Relaxed structures from a DFT study of gaseous ClO; name: chlorine monoxide

They can include metastable forms and fragments. An ion may have rearranged or come apart. Learned potentials proposed many of the starting structures.

The neutral form of OCl (1 Cl and 1 O atoms, doublet), relaxed in ωB97X-D3(BJ):
2
pbc="F F F"
O 0.657 -0.092 -0.414
Cl -0.657 0.092 0.414

The cation of OCl (1 Cl and 1 O atoms, charge +1, triplet), relaxed in ωB97X-D3(BJ):
2
pbc="F F F"
O 0.599 -0.113 -0.407
Cl -0.599 0.113 0.407

The anion of OCl (1 Cl and 1 O atoms, charge -1, singlet), relaxed in ωB97X-D3(BJ):
2
pbc="F F F"
O 0.683 -0.09 -0.469
Cl -0.683 0.09 0.469
